Relaxed structures from a DFT study of these cases:
- a single Au adatom on W(110)
- a 2-atom Au cluster on W(110)
- a 3-atom Au cluster on W(110)
- a 4-atom Au cluster on W(110)
- a 5-atom Au cluster on W(110)
- a 6-atom Au cluster on W(110)

They can include metastable forms and reference structures, such as a clean host or a free molecule. Learned potentials proposed many of the starting structures, and made any amorphous part.

A slab (Au5W96), relaxed in r2SCAN+rVV10 with the first 48 atoms held:
101
Lattice="10.9521 -7.7443 0 7.3014 10.3257 0 0 0 25.2" pbc="T T F"
W 7.301 -5.163 2
W 10.039 -5.163 2
W 3.651 -2.581 2
W 6.389 -2.581 2
W 9.127 -2.581 2
W 11.865 -2.581 2
W 0 0 2
W 2.738 0 2
W 5.476 0 2
W 8.214 0 2
W 10.952 0 2
W 13.69 0 2
W 1.825 2.581 2
W 4.563 2.581 2
W 7.301 2.581 2
W 10.039 2.581 2
W 12.778 2.581 2
W 15.516 2.581 2
W 3.651 5.163 2
W 6.389 5.163 2
W 9.127 5.163 2
W 11.865 5.163 2
W 5.476 7.744 2
W 8.214 7.744 2
W 9.127 -6.454 4.236
W 5.476 -3.872 4.236
W 8.214 -3.872 4.236
W 10.952 -3.872 4.236
W 1.825 -1.291 4.236
W 4.563 -1.291 4.236
W 7.301 -1.291 4.236
W 10.039 -1.291 4.236
W 12.778 -1.291 4.236
W 0.913 1.291 4.236
W 3.651 1.291 4.236
W 6.389 1.291 4.236
W 9.127 1.291 4.236
W 11.865 1.291 4.236
W 14.603 1.291 4.236
W 2.738 3.872 4.236
W 5.476 3.872 4.236
W 8.214 3.872 4.236
W 10.952 3.872 4.236
W 13.69 3.872 4.236
W 4.563 6.454 4.236
W 7.301 6.454 4.236
W 10.039 6.454 4.236
W 6.389 9.035 4.236
W 7.307 -5.167 6.471
W 10.042 -5.167 6.476
W 3.644 -2.576 6.471
W 6.378 -2.593 6.454
W 9.118 -2.588 6.475
W 11.859 -2.577 6.489
W -0.001 0.001 6.477
W 2.733 0.002 6.475
W 5.471 -0.011 6.472
W 8.205 -0.012 6.473
W 10.954 -0.001 6.503
W 13.684 0.004 6.489
W 1.829 2.586 6.477
W 4.569 2.578 6.491
W 7.294 2.586 6.496
W 10.048 2.594 6.473
W 12.781 2.591 6.475
W 15.52 2.58 6.476
W 3.651 5.162 6.488
W 6.393 5.159 6.492
W 9.136 5.172 6.472
W 11.872 5.176 6.454
W 5.473 7.739 6.477
W 8.211 7.748 6.476
W 9.137 -6.461 8.641
W 5.473 -3.87 8.613
W 8.216 -3.885 8.631
W 10.943 -3.875 8.637
W 1.812 -1.281 8.638
W 4.553 -1.293 8.631
W 0.912 1.289 8.64
W 3.647 1.283 8.641
W 9.105 1.306 8.566
W 14.602 1.3 8.637
W 2.742 3.876 8.64
W 13.703 3.874 8.631
W 4.561 6.448 8.64
W 7.307 6.459 8.641
W 10.038 6.464 8.631
W 6.39 9.036 8.64
W 7.262 -1.338 8.656
W 9.989 -1.348 8.71
W 12.783 -1.295 8.696
W 6.353 1.239 8.69
W 11.902 1.356 8.71
W 5.478 3.871 8.71
W 8.252 3.922 8.69
W 10.984 3.925 8.656
Au 11.359 -0.288 10.811
Au 8.382 -0.121 10.773
Au 10.21 2.462 10.773
Au 6.97 2.816 10.803
Au 8.528 1.714 12.735

A slab (Au5W96), relaxed in r2SCAN+rVV10 with the first 48 atoms held:
101
Lattice="10.9521 -7.7443 0 7.3014 10.3257 0 0 0 25.2" pbc="T T F"
W 7.301 -5.163 2
W 10.039 -5.163 2
W 3.651 -2.581 2
W 6.389 -2.581 2
W 9.127 -2.581 2
W 11.865 -2.581 2
W 0 0 2
W 2.738 0 2
W 5.476 0 2
W 8.214 0 2
W 10.952 0 2
W 13.69 0 2
W 1.825 2.581 2
W 4.563 2.581 2
W 7.301 2.581 2
W 10.039 2.581 2
W 12.778 2.581 2
W 15.516 2.581 2
W 3.651 5.163 2
W 6.389 5.163 2
W 9.127 5.163 2
W 11.865 5.163 2
W 5.476 7.744 2
W 8.214 7.744 2
W 9.127 -6.454 4.236
W 5.476 -3.872 4.236
W 8.214 -3.872 4.236
W 10.952 -3.872 4.236
W 1.825 -1.291 4.236
W 4.563 -1.291 4.236
W 7.301 -1.291 4.236
W 10.039 -1.291 4.236
W 12.778 -1.291 4.236
W 0.913 1.291 4.236
W 3.651 1.291 4.236
W 6.389 1.291 4.236
W 9.127 1.291 4.236
W 11.865 1.291 4.236
W 14.603 1.291 4.236
W 2.738 3.872 4.236
W 5.476 3.872 4.236
W 8.214 3.872 4.236
W 10.952 3.872 4.236
W 13.69 3.872 4.236
W 4.563 6.454 4.236
W 7.301 6.454 4.236
W 10.039 6.454 4.236
W 6.389 9.035 4.236
W 10.96 -7.73 6.476
W 10.047 -5.161 6.485
W 3.654 -2.583 6.483
W 6.381 -2.58 6.482
W 9.122 -2.58 6.477
W 11.86 -2.579 6.475
W 14.595 -2.591 6.458
W 2.744 0.015 6.476
W 5.479 0.002 6.485
W 8.216 -0.002 6.478
W 10.952 0.002 6.477
W 13.69 -0.003 6.489
W 1.832 2.588 6.472
W 4.574 2.587 6.46
W 7.306 2.578 6.476
W 10.044 2.582 6.479
W 12.785 2.579 6.482
W 15.515 2.581 6.484
W 6.379 5.157 6.473
W 9.122 5.16 6.487
W 11.863 5.164 6.484
W 14.604 5.16 6.481
W 5.471 7.735 6.481
W 8.21 7.726 6.473
W 5.468 -3.867 8.644
W 8.219 -3.869 8.637
W 10.951 -3.864 8.64
W 1.851 -1.308 8.61
W 7.302 -1.285 8.647
W 10.03 -1.281 8.643
W 12.761 -1.292 8.642
W 6.405 1.288 8.641
W 9.132 1.284 8.643
W 11.871 1.281 8.643
W 2.741 3.875 8.62
W 5.471 3.866 8.624
W 8.213 3.865 8.64
W 10.951 3.869 8.641
W 13.704 3.859 8.641
W 6.395 9.044 8.606
W 9.126 -6.416 8.682
W 11.888 -6.406 8.706
W 4.58 -1.288 8.667
W 3.681 1.32 8.664
W 14.587 1.277 8.687
W 4.534 6.41 8.668
W 7.271 6.409 8.679
W 10.044 6.431 8.695
Au 2.484 0.102 10.79
Au 16.279 0.17 10.779
Au 17.8 2.849 10.81
Au 8.598 7.518 10.789
Au 7.11 8.695 12.694

A slab (Au5W96), relaxed in RPBE with the first 48 atoms held:
101
Lattice="11.0765 -7.8323 0 7.3843 10.443 0 0 0 25.4863" pbc="T T F"
W 7.384 -5.222 2.023
W 10.153 -5.222 2.023
W 3.692 -2.61 2.023
W 6.462 -2.61 2.023
W 9.231 -2.61 2.023
W 12 -2.61 2.023
W 0 0 2.023
W 2.769 0 2.023
W 5.538 0 2.023
W 8.307 0 2.023
W 11.076 0 2.023
W 13.846 0 2.023
W 1.846 2.61 2.023
W 4.615 2.61 2.023
W 7.384 2.61 2.023
W 10.153 2.61 2.023
W 12.923 2.61 2.023
W 15.692 2.61 2.023
W 3.693 5.222 2.023
W 6.462 5.222 2.023
W 9.231 5.222 2.023
W 12 5.222 2.023
W 5.538 7.832 2.023
W 8.307 7.832 2.023
W 9.231 -6.527 4.284
W 5.538 -3.916 4.284
W 8.307 -3.916 4.284
W 11.076 -3.916 4.284
W 1.846 -1.306 4.284
W 4.615 -1.306 4.284
W 7.384 -1.306 4.284
W 10.153 -1.306 4.284
W 12.923 -1.306 4.284
W 0.923 1.306 4.284
W 3.692 1.306 4.284
W 6.462 1.306 4.284
W 9.231 1.306 4.284
W 12 1.306 4.284
W 14.769 1.306 4.284
W 2.769 3.916 4.284
W 5.538 3.916 4.284
W 8.307 3.916 4.284
W 11.076 3.916 4.284
W 13.846 3.916 4.284
W 4.615 6.527 4.284
W 7.384 6.527 4.284
W 10.153 6.527 4.284
W 6.462 9.138 4.284
W 12.932 -5.205 6.544
W 12.004 -2.605 6.544
W 14.776 -2.596 6.53
W 8.306 -0.003 6.548
W 11.075 0.002 6.548
W 13.84 0.004 6.544
W 4.618 2.621 6.544
W 7.389 2.609 6.547
W 10.153 2.607 6.548
W 12.92 2.614 6.546
W 15.689 2.604 6.547
W 6.464 5.217 6.543
W 9.229 5.211 6.535
W 5.53 7.822 6.53
W 8.304 7.824 6.549
W 7.377 10.425 6.547
W 7.388 -5.223 6.563
W 10.151 -5.221 6.581
W 3.688 -2.607 6.583
W 6.461 -2.607 6.566
W 9.237 -2.617 6.561
W 2.774 -0.001 6.573
W 5.533 0.013 6.551
W 12.002 5.225 6.552
W 13.881 -3.852 8.735
W 7.388 -1.299 8.726
W 10.163 -1.303 8.728
W 12.921 -1.29 8.722
W 15.688 -1.3 8.713
W 0.94 1.294 8.682
W 6.467 1.317 8.722
W 9.23 1.304 8.729
W 11.994 1.31 8.732
W 14.755 1.298 8.722
W 5.555 3.921 8.722
W 8.314 3.906 8.724
W 11.073 3.908 8.725
W 13.84 3.908 8.729
W 7.383 6.508 8.716
W 6.42 9.081 8.739
W 8.292 -3.905 8.787
W 11.123 -3.866 8.801
W 4.627 -1.249 8.811
W 3.729 1.365 8.781
W 16.581 3.857 8.801
W 10.117 6.491 8.753
W 12.947 6.502 8.774
W 9.169 9.091 8.8
Au 11.028 -7.738 10.928
Au 12.879 -5.254 10.918
Au 9.73 -4.912 10.947
Au 11.5 7.513 10.934
Au 3.03 -0.187 10.999

A slab (Au5W96), relaxed in PBEsol with the first 48 atoms held:
101
Lattice="10.9275 -7.7269 0 7.285 10.3025 0 0 0 25.1433" pbc="T T F"
W 7.285 -5.151 1.995
W 10.017 -5.151 1.995
W 3.643 -2.575 1.995
W 6.375 -2.575 1.995
W 9.106 -2.575 1.995
W 11.838 -2.575 1.995
W 0 0 1.995
W 2.732 0 1.995
W 5.464 0 1.995
W 8.195 0 1.995
W 10.927 0 1.995
W 13.659 0 1.995
W 1.821 2.575 1.995
W 4.553 2.575 1.995
W 7.285 2.575 1.995
W 10.017 2.575 1.995
W 12.749 2.575 1.995
W 15.481 2.575 1.995
W 3.643 5.151 1.995
W 6.375 5.151 1.995
W 9.106 5.151 1.995
W 11.838 5.151 1.995
W 5.464 7.727 1.995
W 8.195 7.727 1.995
W 9.106 -6.439 4.227
W 5.464 -3.863 4.227
W 8.195 -3.863 4.227
W 10.927 -3.863 4.227
W 1.821 -1.288 4.227
W 4.553 -1.288 4.227
W 7.285 -1.288 4.227
W 10.017 -1.288 4.227
W 12.749 -1.288 4.227
W 0.911 1.288 4.227
W 3.643 1.288 4.227
W 6.375 1.288 4.227
W 9.106 1.288 4.227
W 11.838 1.288 4.227
W 14.57 1.288 4.227
W 2.732 3.863 4.227
W 5.464 3.863 4.227
W 8.195 3.863 4.227
W 10.927 3.863 4.227
W 13.659 3.863 4.227
W 4.553 6.439 4.227
W 7.285 6.44 4.227
W 10.017 6.44 4.227
W 6.375 9.015 4.227
W 14.577 -2.561 6.439
W 1.833 2.594 6.446
W 9.104 5.14 6.442
W 5.455 7.716 6.439
W 7.275 10.28 6.449
W 7.288 -5.151 6.476
W 10.013 -5.15 6.485
W 3.639 -2.571 6.492
W 6.375 -2.573 6.479
W 9.112 -2.583 6.472
W 11.843 -2.567 6.45
W 2.737 -0.002 6.48
W 5.461 0.014 6.457
W 8.195 -0.005 6.457
W 10.926 0.002 6.456
W 13.654 0.005 6.452
W 4.557 2.587 6.453
W 7.29 2.573 6.455
W 10.016 2.572 6.456
W 12.746 2.58 6.456
W 15.475 2.568 6.454
W 6.376 5.146 6.451
W 11.841 5.156 6.462
W 8.191 7.717 6.456
W 0.926 1.275 8.531
W 13.699 -3.794 8.621
W 7.291 -1.285 8.613
W 10.026 -1.286 8.613
W 12.748 -1.269 8.605
W 15.476 -1.282 8.597
W 6.383 1.301 8.606
W 9.107 1.286 8.612
W 11.831 1.294 8.614
W 14.553 1.28 8.606
W 5.481 3.871 8.606
W 8.203 3.851 8.607
W 10.925 3.855 8.609
W 13.652 3.859 8.615
W 7.279 6.415 8.601
W 9.976 6.391 8.629
W 6.33 8.951 8.623
W 8.188 -3.861 8.68
W 10.982 -3.804 8.675
W 4.574 -1.212 8.682
W 3.683 1.361 8.663
W 16.35 3.793 8.677
W 12.767 6.422 8.665
W 9.038 8.956 8.684
Au 10.922 -7.619 10.734
Au 12.687 -5.222 10.722
Au 11.243 7.495 10.725
Au 9.718 -4.928 10.753
Au 2.936 -0.155 10.808

A slab (Au5W96), relaxed in RPBE with the first 48 atoms held:
101
Lattice="11.0765 -7.8323 0 7.3843 10.443 0 0 0 25.4863" pbc="T T F"
W 7.384 -5.222 2.023
W 10.153 -5.222 2.023
W 3.692 -2.61 2.023
W 6.462 -2.61 2.023
W 9.231 -2.61 2.023
W 12 -2.61 2.023
W 0 0 2.023
W 2.769 0 2.023
W 5.538 0 2.023
W 8.307 0 2.023
W 11.076 0 2.023
W 13.846 0 2.023
W 1.846 2.61 2.023
W 4.615 2.61 2.023
W 7.384 2.61 2.023
W 10.153 2.61 2.023
W 12.923 2.61 2.023
W 15.692 2.61 2.023
W 3.693 5.222 2.023
W 6.462 5.222 2.023
W 9.231 5.222 2.023
W 12 5.222 2.023
W 5.538 7.832 2.023
W 8.307 7.832 2.023
W 9.231 -6.527 4.284
W 5.538 -3.916 4.284
W 8.307 -3.916 4.284
W 11.076 -3.916 4.284
W 1.846 -1.306 4.284
W 4.615 -1.306 4.284
W 7.384 -1.306 4.284
W 10.153 -1.306 4.284
W 12.923 -1.306 4.284
W 0.923 1.306 4.284
W 3.692 1.306 4.284
W 6.462 1.306 4.284
W 9.231 1.306 4.284
W 12 1.306 4.284
W 14.769 1.306 4.284
W 2.769 3.916 4.284
W 5.538 3.916 4.284
W 8.307 3.916 4.284
W 11.076 3.916 4.284
W 13.846 3.916 4.284
W 4.615 6.527 4.284
W 7.384 6.527 4.284
W 10.153 6.527 4.284
W 6.462 9.138 4.284
W 7.39 -5.225 6.545
W 10.156 -5.224 6.549
W 3.686 -2.607 6.544
W 6.452 -2.622 6.526
W 2.765 0.002 6.548
W 5.535 -0.012 6.545
W 8.299 -0.013 6.548
W 1.85 2.615 6.548
W 10.162 2.623 6.548
W 15.695 2.609 6.549
W 9.241 5.228 6.545
W 12.007 5.234 6.526
W 5.535 7.827 6.548
W 8.304 7.836 6.548
W 9.222 -2.615 6.551
W 11.992 -2.606 6.56
W -0.001 0.001 6.55
W 11.078 -0.001 6.579
W 13.839 0.005 6.561
W 4.621 2.607 6.563
W 7.379 2.615 6.571
W 12.924 2.62 6.551
W 3.694 5.22 6.558
W 6.467 5.217 6.563
W 9.24 -6.534 8.733
W 5.535 -3.914 8.702
W 8.309 -3.928 8.722
W 11.067 -3.92 8.727
W 1.834 -1.297 8.73
W 4.607 -1.309 8.722
W 0.921 1.303 8.731
W 3.686 1.295 8.729
W 9.209 1.321 8.676
W 14.77 1.316 8.727
W 2.774 3.915 8.728
W 13.857 3.919 8.722
W 4.618 6.523 8.728
W 7.392 6.537 8.729
W 10.154 6.536 8.722
W 6.463 9.14 8.731
W 10.109 -1.35 8.811
W 7.351 -1.343 8.752
W 12.938 -1.317 8.779
W 6.427 1.26 8.781
W 12.027 1.362 8.811
W 5.534 3.919 8.801
W 8.338 3.963 8.781
W 11.101 3.96 8.751
Au 8.494 -0.139 10.933
Au 10.346 2.483 10.934
Au 11.589 -0.362 10.971
Au 7.011 2.875 10.951
Au 8.591 1.758 12.96

A slab (Au5W96), relaxed in PBEsol with the first 48 atoms held:
101
Lattice="10.9275 -7.7269 0 7.285 10.3025 0 0 0 25.1433" pbc="T T F"
W 7.285 -5.151 1.995
W 10.017 -5.151 1.995
W 3.643 -2.575 1.995
W 6.375 -2.575 1.995
W 9.106 -2.575 1.995
W 11.838 -2.575 1.995
W 0 0 1.995
W 2.732 0 1.995
W 5.464 0 1.995
W 8.195 0 1.995
W 10.927 0 1.995
W 13.659 0 1.995
W 1.821 2.575 1.995
W 4.553 2.575 1.995
W 7.285 2.575 1.995
W 10.017 2.575 1.995
W 12.749 2.575 1.995
W 15.481 2.575 1.995
W 3.643 5.151 1.995
W 6.375 5.151 1.995
W 9.106 5.151 1.995
W 11.838 5.151 1.995
W 5.464 7.727 1.995
W 8.195 7.727 1.995
W 9.106 -6.439 4.227
W 5.464 -3.863 4.227
W 8.195 -3.863 4.227
W 10.927 -3.863 4.227
W 1.821 -1.288 4.227
W 4.553 -1.288 4.227
W 7.285 -1.288 4.227
W 10.017 -1.288 4.227
W 12.749 -1.288 4.227
W 0.911 1.288 4.227
W 3.643 1.288 4.227
W 6.375 1.288 4.227
W 9.106 1.288 4.227
W 11.838 1.288 4.227
W 14.57 1.288 4.227
W 2.732 3.863 4.227
W 5.464 3.863 4.227
W 8.195 3.863 4.227
W 10.927 3.863 4.227
W 13.659 3.863 4.227
W 4.553 6.439 4.227
W 7.285 6.44 4.227
W 10.017 6.44 4.227
W 6.375 9.015 4.227
W 6.363 -2.588 6.434
W 11.846 5.166 6.433
W 7.291 -5.155 6.452
W 10.021 -5.154 6.458
W 3.635 -2.571 6.452
W 9.097 -2.582 6.456
W 11.832 -2.57 6.472
W -0.001 0.001 6.458
W 2.727 0.003 6.457
W 5.46 -0.013 6.452
W 8.184 -0.016 6.451
W 10.929 -0.001 6.487
W 13.653 0.004 6.472
W 1.826 2.581 6.458
W 4.56 2.573 6.475
W 7.28 2.579 6.48
W 10.028 2.592 6.452
W 12.752 2.586 6.456
W 15.485 2.573 6.458
W 6.379 5.146 6.475
W 3.643 5.151 6.472
W 9.117 5.16 6.452
W 5.46 7.721 6.458
W 8.191 7.73 6.457
W 9.083 1.304 8.534
W 9.118 -6.447 8.615
W 5.46 -3.861 8.585
W 8.196 -3.879 8.604
W 10.92 -3.867 8.612
W 1.807 -1.278 8.612
W 4.54 -1.293 8.606
W 7.244 -1.337 8.633
W 0.909 1.287 8.613
W 3.637 1.278 8.614
W 14.571 1.297 8.612
W 2.738 3.865 8.616
W 10.96 3.919 8.633
W 13.675 3.868 8.604
W 4.553 6.433 8.616
W 7.292 6.448 8.614
W 10.017 6.454 8.606
W 6.375 9.017 8.613
W 9.964 -1.343 8.684
W 12.753 -1.291 8.673
W 6.338 1.228 8.664
W 11.873 1.356 8.685
W 5.47 3.859 8.69
W 8.24 3.918 8.664
Au 8.374 -0.113 10.737
Au 10.183 2.445 10.737
Au 11.319 -0.277 10.772
Au 6.98 2.791 10.759
Au 8.512 1.708 12.701

A slab (Au6W96), relaxed in r2SCAN+rVV10 with the first 48 atoms held:
102
Lattice="10.9521 -7.7443 0 7.3014 10.3257 0 0 0 25.2" pbc="T T F"
W 7.301 -5.163 2
W 10.039 -5.163 2
W 3.651 -2.581 2
W 6.389 -2.581 2
W 9.127 -2.581 2
W 11.865 -2.581 2
W 0 0 2
W 2.738 0 2
W 5.476 0 2
W 8.214 0 2
W 10.952 0 2
W 13.69 0 2
W 1.825 2.581 2
W 4.563 2.581 2
W 7.301 2.581 2
W 10.039 2.581 2
W 12.778 2.581 2
W 15.516 2.581 2
W 3.651 5.163 2
W 6.389 5.163 2
W 9.127 5.163 2
W 11.865 5.163 2
W 5.476 7.744 2
W 8.214 7.744 2
W 9.127 -6.454 4.236
W 5.476 -3.872 4.236
W 8.214 -3.872 4.236
W 10.952 -3.872 4.236
W 1.825 -1.291 4.236
W 4.563 -1.291 4.236
W 7.301 -1.291 4.236
W 10.039 -1.291 4.236
W 12.778 -1.291 4.236
W 0.913 1.291 4.236
W 3.651 1.291 4.236
W 6.389 1.291 4.236
W 9.127 1.291 4.236
W 11.865 1.291 4.236
W 14.603 1.291 4.236
W 2.738 3.872 4.236
W 5.476 3.872 4.236
W 8.214 3.872 4.236
W 10.952 3.872 4.236
W 13.69 3.872 4.236
W 4.563 6.454 4.236
W 7.301 6.454 4.236
W 10.039 6.454 4.236
W 6.389 9.035 4.236
W 10.035 -5.16 6.502
W 12.784 -5.15 6.476
W 3.654 -2.583 6.505
W 6.388 -2.579 6.493
W 9.131 -2.588 6.486
W 11.868 -2.571 6.471
W 14.606 -2.57 6.459
W 2.754 0.012 6.466
W 5.477 0.011 6.481
W 8.218 -0.003 6.476
W 10.953 0.002 6.474
W 13.686 0.005 6.472
W 4.568 2.59 6.473
W 7.305 2.576 6.472
W 10.039 2.579 6.475
W 12.773 2.585 6.476
W 15.514 2.57 6.48
W 18.236 2.569 6.463
W 6.386 5.151 6.459
W 9.123 5.154 6.472
W 11.861 5.169 6.485
W 14.604 5.16 6.493
W 5.472 7.735 6.472
W 8.208 7.733 6.478
W 13.722 -3.81 8.648
W 1.811 -1.258 8.59
W 7.31 -1.29 8.638
W 10.05 -1.289 8.64
W 12.775 -1.27 8.631
W 15.504 -1.291 8.625
W 0.919 1.266 8.581
W 6.395 1.298 8.637
W 9.133 1.288 8.639
W 11.859 1.293 8.639
W 14.595 1.283 8.637
W 5.488 3.872 8.626
W 8.217 3.851 8.632
W 10.942 3.871 8.639
W 13.681 3.87 8.639
W 7.269 6.392 8.648
W 5.495 -3.882 8.693
W 8.199 -3.864 8.696
W 10.996 -3.806 8.7
W 4.601 -1.218 8.713
W 3.692 1.351 8.696
W 16.391 3.799 8.711
W 9.996 6.389 8.701
W 6.347 8.973 8.692
Au 10.829 -7.577 10.848
Au 9.71 -4.913 10.787
Au 1.776 2.51 10.761
Au 11.31 7.472 10.789
Au 8.312 7.778 10.765
Au 2.908 -0.193 10.856

A slab (Au6W96), relaxed in r2SCAN+rVV10 with the first 48 atoms held:
102
Lattice="10.9521 -7.7443 0 7.3014 10.3257 0 0 0 25.2" pbc="T T F"
W 7.301 -5.163 2
W 10.039 -5.163 2
W 3.651 -2.581 2
W 6.389 -2.581 2
W 9.127 -2.581 2
W 11.865 -2.581 2
W 0 0 2
W 2.738 0 2
W 5.476 0 2
W 8.214 0 2
W 10.952 0 2
W 13.69 0 2
W 1.825 2.581 2
W 4.563 2.581 2
W 7.301 2.581 2
W 10.039 2.581 2
W 12.778 2.581 2
W 15.516 2.581 2
W 3.651 5.163 2
W 6.389 5.163 2
W 9.127 5.163 2
W 11.865 5.163 2
W 5.476 7.744 2
W 8.214 7.744 2
W 9.127 -6.454 4.236
W 5.476 -3.872 4.236
W 8.214 -3.872 4.236
W 10.952 -3.872 4.236
W 1.825 -1.291 4.236
W 4.563 -1.291 4.236
W 7.301 -1.291 4.236
W 10.039 -1.291 4.236
W 12.778 -1.291 4.236
W 0.913 1.291 4.236
W 3.651 1.291 4.236
W 6.389 1.291 4.236
W 9.127 1.291 4.236
W 11.865 1.291 4.236
W 14.603 1.291 4.236
W 2.738 3.872 4.236
W 5.476 3.872 4.236
W 8.214 3.872 4.236
W 10.952 3.872 4.236
W 13.69 3.872 4.236
W 4.563 6.454 4.236
W 7.301 6.454 4.236
W 10.039 6.454 4.236
W 6.389 9.035 4.236
W 6.393 -2.585 6.438
W 10.046 2.577 6.445
W 10.037 -5.161 6.485
W 9.133 -2.581 6.484
W 11.86 -2.582 6.48
W 14.601 -2.578 6.478
W 2.735 0.002 6.503
W 5.48 0.015 6.479
W 8.223 0.012 6.476
W 10.956 -0.004 6.481
W 13.69 0 6.476
W 16.424 0.001 6.478
W 1.831 2.58 6.486
W 4.572 2.588 6.479
W 7.307 2.587 6.473
W 12.783 2.579 6.481
W 15.515 2.587 6.48
W 6.384 5.166 6.474
W 9.123 5.156 6.473
W 11.857 5.151 6.476
W 14.604 5.157 6.484
W 8.211 7.734 6.479
W 10.939 7.736 6.479
W 7.305 10.321 6.486
W 9.124 -6.45 8.642
W 5.508 -3.876 8.612
W 10.948 -3.871 8.642
W 4.585 -1.306 8.599
W 7.316 -1.319 8.612
W 12.776 -1.288 8.643
W 15.506 -1.284 8.641
W 9.177 1.329 8.643
W 11.881 1.279 8.637
W 14.6 1.291 8.643
W 10.933 3.811 8.643
W 2.743 3.88 8.641
W 5.476 3.885 8.636
W 8.21 3.875 8.623
W 7.289 6.449 8.636
W 6.382 9.028 8.641
W 11.845 -6.44 8.681
W 8.223 -3.879 8.695
W 10.054 -1.284 8.678
W 3.688 1.347 8.709
W 6.413 1.341 8.689
W 13.689 3.856 8.678
W 10 6.414 8.689
W 9.086 8.981 8.709
Au 8.045 0.038 10.748
Au 11.774 5.309 10.747
Au 6.547 -2.693 10.824
Au 2.309 0.304 10.8
Au 3.458 -2.331 10.863
Au 5.175 0.098 10.864

A slab (Au6W96), relaxed in r2SCAN+rVV10 with the first 48 atoms held:
102
Lattice="10.9521 -7.7443 0 7.3014 10.3257 0 0 0 25.2" pbc="T T F"
W 7.301 -5.163 2
W 10.039 -5.163 2
W 3.651 -2.581 2
W 6.389 -2.581 2
W 9.127 -2.581 2
W 11.865 -2.581 2
W 0 0 2
W 2.738 0 2
W 5.476 0 2
W 8.214 0 2
W 10.952 0 2
W 13.69 0 2
W 1.825 2.581 2
W 4.563 2.581 2
W 7.301 2.581 2
W 10.039 2.581 2
W 12.778 2.581 2
W 15.516 2.581 2
W 3.651 5.163 2
W 6.389 5.163 2
W 9.127 5.163 2
W 11.865 5.163 2
W 5.476 7.744 2
W 8.214 7.744 2
W 9.127 -6.454 4.236
W 5.476 -3.872 4.236
W 8.214 -3.872 4.236
W 10.952 -3.872 4.236
W 1.825 -1.291 4.236
W 4.563 -1.291 4.236
W 7.301 -1.291 4.236
W 10.039 -1.291 4.236
W 12.778 -1.291 4.236
W 0.913 1.291 4.236
W 3.651 1.291 4.236
W 6.389 1.291 4.236
W 9.127 1.291 4.236
W 11.865 1.291 4.236
W 14.603 1.291 4.236
W 2.738 3.872 4.236
W 5.476 3.872 4.236
W 8.214 3.872 4.236
W 10.952 3.872 4.236
W 13.69 3.872 4.236
W 4.563 6.454 4.236
W 7.301 6.454 4.236
W 10.039 6.454 4.236
W 6.389 9.035 4.236
W 7.305 -5.152 6.477
W 10.043 -5.163 6.475
W 3.659 -2.575 6.474
W 6.395 -2.57 6.454
W 9.132 -2.584 6.472
W 11.868 -2.585 6.476
W 2.733 0.002 6.475
W 5.462 -0.004 6.457
W 8.204 -0.007 6.467
W 10.94 -0.005 6.478
W 13.685 0.001 6.487
W 1.826 2.583 6.477
W 4.56 2.582 6.483
W 7.295 2.568 6.476
W 10.033 2.565 6.475
W 12.781 2.58 6.502
W 15.509 2.586 6.486
W 18.249 2.58 6.476
W 3.66 5.163 6.481
W 6.388 5.164 6.486
W 9.13 5.181 6.472
W 11.871 5.172 6.481
W 5.476 7.744 6.484
W 8.219 7.746 6.489
W 9.127 -6.442 8.64
W 11.862 -6.448 8.641
W 8.23 -3.868 8.632
W 10.963 -3.881 8.64
W 1.83 -1.284 8.642
W 4.562 -1.282 8.624
W 7.295 -1.294 8.614
W 10.039 -1.301 8.634
W 12.771 -1.299 8.635
W 3.633 1.294 8.64
W 17.339 1.293 8.639
W 2.742 3.865 8.645
W 8.199 3.889 8.623
W 10.923 3.872 8.58
W 4.573 6.454 8.641
W 5.504 -3.825 8.663
W 9.097 1.243 8.7
W 11.822 1.232 8.714
W 6.347 1.258 8.657
W 14.617 1.284 8.685
W 5.462 3.863 8.671
W 13.723 3.934 8.706
W 7.304 6.476 8.701
W 10.077 6.503 8.694
Au 13.238 2.293 10.81
Au 7.506 2.493 10.778
Au 11.964 5.049 10.779
Au 8.748 5.391 10.804
Au 10.379 2.317 10.851
Au 10.258 4.23 12.723
